Relaxed structures: Cu(001) on In2O3(01−12) (corundum structure)

The metal film is strained to fit the substrate, and the learned potential PET-MAD placed it. DFT then relaxed the substrate's upper half and the film's two nearest planes, with the rest of the film rigid.

The interface (60 Cu, 36 In and 54 O atoms), relaxed in r2SCAN+rVV10:
150
Lattice="5.4973 5.7782 0 -10.9946 5.7782 0 0 0 28.7395" pbc="T T F"
O 0.818 1.825 5.5
O -3.57 4.714 5.5
O 1.928 4.714 5.5
O -4.679 7.603 5.5
O 0.818 7.603 5.5
O -3.57 10.492 5.5
In -5.377 3.78 5.866
In 0.12 3.78 5.866
In -8.369 6.669 5.866
In -2.872 6.669 5.866
In 2.625 6.669 5.866
In -5.377 9.558 5.866
O -1.636 2.499 6.536
O -6.613 5.388 6.536
O -1.116 5.388 6.536
O 4.381 5.388 6.536
O -7.133 8.277 6.536
O -1.636 8.277 6.536
In -0.019 1.202 7.462
In -2.733 4.092 7.462
In 2.764 4.092 7.462
In -5.516 6.981 7.462
In -0.019 6.981 7.462
In -2.733 9.87 7.462
O -4.676 3.287 7.88
O 0.821 3.287 7.88
O -9.07 6.176 7.881
O -3.573 6.176 7.881
O 1.924 6.176 7.881
O -4.676 9.066 7.88
O -0.824 1.434 9.427
O -7.424 4.324 9.427
O -1.926 4.324 9.427
O 3.571 4.324 9.427
O -6.321 7.213 9.427
O -0.824 7.213 9.427
In -5.497 3.504 9.801
In 0 3.504 9.801
In -8.248 6.393 9.801
In -2.75 6.393 9.801
In 2.747 6.393 9.801
In -5.497 9.283 9.801
O -3.869 2.204 10.639
O 1.629 2.204 10.639
O -4.378 5.093 10.639
O 1.12 5.093 10.639
O -3.868 7.982 10.639
O -4.378 10.871 10.639
In -0.009 0.9 11.481
In -2.752 3.797 11.48
In 2.748 3.79 11.485
In -5.492 6.684 11.489
In -0.003 6.682 11.48
In -2.743 9.566 11.476
O -0.826 2.972 11.806
O -7.426 5.864 11.806
O -1.934 5.867 11.821
O 3.558 5.853 11.824
O -6.316 8.746 11.825
O -0.808 8.753 11.814
O 0.78 1.174 13.449
O 0.803 6.919 13.442
O -3.562 9.801 13.413
O -3.53 4.037 13.454
O 1.93 4.005 13.459
O -4.701 6.899 13.464
In -0.01 3.226 13.746
In -8.27 6.129 13.728
In -5.459 3.23 13.752
In -2.756 6.112 13.775
In 2.717 6.09 13.773
In -5.502 9.006 13.776
O -1.647 1.917 14.593
O -6.619 4.805 14.571
O -1.107 4.815 14.603
O 4.334 4.81 14.619
O -7.141 7.701 14.617
O -1.61 7.708 14.594
In -2.715 9.324 15.441
In -0.066 0.657 15.487
In -2.694 3.53 15.505
In 2.711 3.514 15.506
In -5.505 6.377 15.487
In -0.033 6.45 15.477
O -9.112 5.595 15.674
O -4.655 2.713 15.803
O 1.878 5.547 15.836
O -4.663 8.487 15.78
O -3.489 5.593 15.871
O 0.678 2.737 15.958
Cu -0.559 3.607 17.539
Cu -5.261 9.273 17.474
Cu -2.454 5.326 17.627
Cu -8.8 5.404 17.561
Cu -7.027 7.361 17.557
Cu -4.449 3.187 17.707
Cu -2.325 1.734 17.808
Cu 1.442 2.086 17.782
Cu -6.306 4.955 17.846
Cu 1.365 5.623 17.757
Cu -4.438 6.846 17.881
Cu 3.294 3.965 17.999
Cu 5.005 5.88 18.005
Cu -0.683 7.113 17.966
Cu -2.498 8.758 18.006
Cu -2.44 3.506 19.47
Cu -4.3 4.972 19.526
Cu -0.645 5.294 19.5
Cu -0.543 2.029 19.562
Cu 1.258 3.888 19.562
Cu 3.081 5.807 19.628
Cu -2.502 6.872 19.612
Cu 1.246 7.335 19.593
Cu -0.585 8.912 19.624
Cu -7.928 4.688 19.696
Cu -9.751 6.195 19.661
Cu -6.076 6.584 19.673
Cu -7.981 8.04 19.679
Cu -4.258 8.508 19.658
Cu -6.064 9.993 19.712
Cu -2.433 1.747 21.415
Cu 1.231 2.132 21.415
Cu -4.266 3.287 21.415
Cu -0.601 3.673 21.415
Cu 3.064 4.058 21.415
Cu -6.098 4.828 21.415
Cu -2.433 5.213 21.415
Cu 1.231 5.599 21.415
Cu 4.896 5.984 21.415
Cu -7.931 6.369 21.415
Cu -4.266 6.754 21.415
Cu -0.601 7.14 21.415
Cu -6.098 8.295 21.415
Cu -2.433 8.68 21.415
Cu -4.266 10.221 21.415
Cu -0.601 1.939 23.195
Cu -2.433 3.48 23.195
Cu 1.231 3.865 23.195
Cu -7.931 4.636 23.195
Cu -4.266 5.021 23.195
Cu -0.601 5.406 23.195
Cu 3.064 5.791 23.195
Cu -9.763 6.177 23.195
Cu -6.098 6.562 23.195
Cu -2.433 6.947 23.195
Cu 1.231 7.332 23.195
Cu -7.931 8.103 23.195
Cu -4.266 8.488 23.195
Cu -0.601 8.873 23.195
Cu -6.098 10.029 23.195

The strained film alone (60 Cu atoms), relaxed in r2SCAN+rVV10:
60
Lattice="5.4973 5.7782 0 -10.9946 5.7782 0 0 0 28.7395" pbc="T T F"
Cu -8.848 5.406 17.542
Cu -7.017 7.331 17.541
Cu -5.183 9.256 17.543
Cu -2.392 1.725 17.878
Cu 1.413 2.04 17.858
Cu -4.315 3.302 17.876
Cu -0.569 3.648 17.882
Cu 3.251 3.969 17.853
Cu -6.284 4.919 17.856
Cu -2.469 5.247 17.876
Cu 1.277 5.581 17.88
Cu 5.084 5.892 17.853
Cu -4.453 6.845 17.855
Cu -0.646 7.156 17.877
Cu -2.615 8.769 17.852
Cu -0.577 1.927 19.585
Cu -2.436 3.478 19.6
Cu 1.256 3.853 19.585
Cu -4.293 5.035 19.589
Cu -0.602 5.406 19.6
Cu 3.092 5.779 19.582
Cu -2.459 6.958 19.585
Cu 1.233 7.333 19.596
Cu -0.628 8.884 19.582
Cu -7.931 4.652 19.666
Cu -9.763 6.16 19.667
Cu -6.099 6.581 19.666
Cu -7.931 8.085 19.666
Cu -4.263 8.507 19.665
Cu -6.099 10.01 19.663
Cu -2.433 1.747 21.415
Cu 1.231 2.132 21.415
Cu -4.266 3.287 21.415
Cu -0.601 3.673 21.415
Cu 3.064 4.058 21.415
Cu -6.098 4.828 21.415
Cu -2.433 5.213 21.415
Cu 1.231 5.599 21.415
Cu 4.896 5.984 21.415
Cu -7.931 6.369 21.415
Cu -4.266 6.754 21.415
Cu -0.601 7.14 21.415
Cu -6.098 8.295 21.415
Cu -2.433 8.68 21.415
Cu -4.266 10.221 21.415
Cu -0.601 1.939 23.195
Cu -2.433 3.48 23.195
Cu 1.231 3.865 23.195
Cu -7.931 4.636 23.195
Cu -4.266 5.021 23.195
Cu -0.601 5.406 23.195
Cu 3.064 5.791 23.195
Cu -9.763 6.177 23.195
Cu -6.098 6.562 23.195
Cu -2.433 6.947 23.195
Cu 1.231 7.332 23.195
Cu -7.931 8.103 23.195
Cu -4.266 8.488 23.195
Cu -0.601 8.873 23.195
Cu -6.098 10.029 23.195

The substrate's slab alone (36 In and 54 O atoms), relaxed in r2SCAN+rVV10:
90
Lattice="5.4973 5.7782 0 -10.9946 5.7782 0 0 0 28.7395" pbc="T T F"
O 0.818 1.825 5.5
O -3.57 4.714 5.5
O 1.928 4.714 5.5
O -4.679 7.603 5.5
O 0.818 7.603 5.5
O -3.57 10.492 5.5
In -5.377 3.78 5.866
In 0.12 3.78 5.866
In -8.369 6.669 5.866
In -2.872 6.669 5.866
In 2.625 6.669 5.866
In -5.377 9.558 5.866
O -1.636 2.499 6.536
O -6.613 5.388 6.536
O -1.116 5.388 6.536
O 4.381 5.388 6.536
O -7.133 8.277 6.536
O -1.636 8.277 6.536
In -0.019 1.202 7.462
In -2.733 4.092 7.462
In 2.764 4.092 7.462
In -5.516 6.981 7.462
In -0.019 6.981 7.462
In -2.733 9.87 7.462
O -4.676 3.287 7.88
O 0.821 3.287 7.88
O -9.07 6.176 7.881
O -3.573 6.176 7.881
O 1.924 6.176 7.881
O -4.676 9.066 7.88
O -0.824 1.434 9.427
O -7.424 4.324 9.427
O -1.926 4.324 9.427
O 3.571 4.324 9.427
O -6.321 7.213 9.427
O -0.824 7.213 9.427
In -5.497 3.504 9.801
In 0 3.504 9.801
In -8.248 6.393 9.801
In -2.75 6.393 9.801
In 2.747 6.393 9.801
In -5.497 9.283 9.801
O -3.869 2.204 10.639
O 1.629 2.204 10.639
O -4.378 5.093 10.639
O 1.12 5.093 10.639
O -3.868 7.982 10.639
O -4.378 10.871 10.639
In -0.001 0.904 11.472
In -2.75 3.793 11.472
In 2.748 3.793 11.472
In -5.498 6.682 11.472
In -0.001 6.682 11.472
In -2.75 9.571 11.472
O -0.824 2.974 11.845
O -7.424 5.862 11.845
O -1.927 5.862 11.845
O 3.571 5.862 11.845
O -6.321 8.752 11.845
O -0.824 8.752 11.845
O 0.82 1.12 13.392
O -3.573 4.009 13.392
O 1.925 4.009 13.392
O -4.677 6.898 13.392
O 0.82 6.898 13.392
O -3.573 9.787 13.392
In -5.516 3.205 13.81
In -0.019 3.205 13.81
In -8.231 6.094 13.81
In -2.734 6.094 13.81
In 2.763 6.094 13.81
In -5.516 8.983 13.81
O -1.636 1.908 14.735
O -6.614 4.797 14.736
O -1.117 4.797 14.736
O 4.38 4.797 14.736
O -7.134 7.686 14.735
O -1.636 7.686 14.735
In 0.119 0.627 15.405
In -2.873 3.516 15.405
In 2.625 3.516 15.405
In -5.378 6.405 15.405
In 0.119 6.405 15.405
In -2.873 9.294 15.405
O -4.681 2.584 15.771
O 0.817 2.584 15.771
O -9.068 5.473 15.771
O -3.57 5.473 15.771
O 1.927 5.473 15.771
O -4.681 8.362 15.771

The strained film alone (60 Cu atoms), relaxed in r2SCAN+rVV10:
60
Lattice="5.4973 5.7782 0 -10.9946 5.7782 0 0 0 28.7395" pbc="T T F"
Cu 0.624 1.374 18.069
Cu -1.208 2.915 18.069
Cu 2.457 3.3 18.069
Cu -6.705 4.07 18.069
Cu -3.04 4.455 18.069
Cu 0.624 4.841 18.069
Cu 4.289 5.226 18.069
Cu -8.538 5.611 18.069
Cu -4.873 5.996 18.069
Cu -1.208 6.382 18.069
Cu 2.457 6.767 18.069
Cu -6.705 7.537 18.069
Cu -3.04 7.922 18.069
Cu 0.624 8.308 18.069
Cu -4.873 9.463 18.069
Cu -1.208 1.182 19.808
Cu -3.041 2.723 19.808
Cu 0.624 3.108 19.808
Cu -4.873 4.263 19.808
Cu -1.208 4.649 19.808
Cu 2.456 5.034 19.808
Cu -6.706 5.804 19.808
Cu -3.041 6.19 19.808
Cu 0.624 6.575 19.808
Cu -8.538 7.345 19.808
Cu -4.873 7.73 19.808
Cu -1.208 8.116 19.808
Cu -6.706 9.271 19.808
Cu -3.041 9.656 19.808
Cu -4.873 11.197 19.808
Cu 0.624 1.375 21.623
Cu -1.208 2.916 21.623
Cu 2.457 3.301 21.623
Cu -6.705 4.071 21.623
Cu -3.04 4.457 21.623
Cu 0.624 4.842 21.623
Cu 4.289 5.227 21.623
Cu -8.538 5.612 21.623
Cu -4.873 5.998 21.623
Cu -1.208 6.383 21.623
Cu 2.457 6.768 21.623
Cu -6.705 7.538 21.623
Cu -3.04 7.924 21.623
Cu 0.624 8.309 21.623
Cu -4.873 9.465 21.623
Cu -1.208 1.182 23.404
Cu -3.04 2.723 23.404
Cu 0.624 3.109 23.404
Cu -4.873 4.264 23.404
Cu -1.208 4.649 23.404
Cu 2.457 5.035 23.404
Cu -6.705 5.805 23.404
Cu -3.04 6.19 23.404
Cu 0.624 6.575 23.404
Cu -8.538 7.346 23.404
Cu -4.873 7.731 23.404
Cu -1.208 8.116 23.404
Cu -6.705 9.272 23.404
Cu -3.04 9.657 23.404
Cu -4.873 11.198 23.404
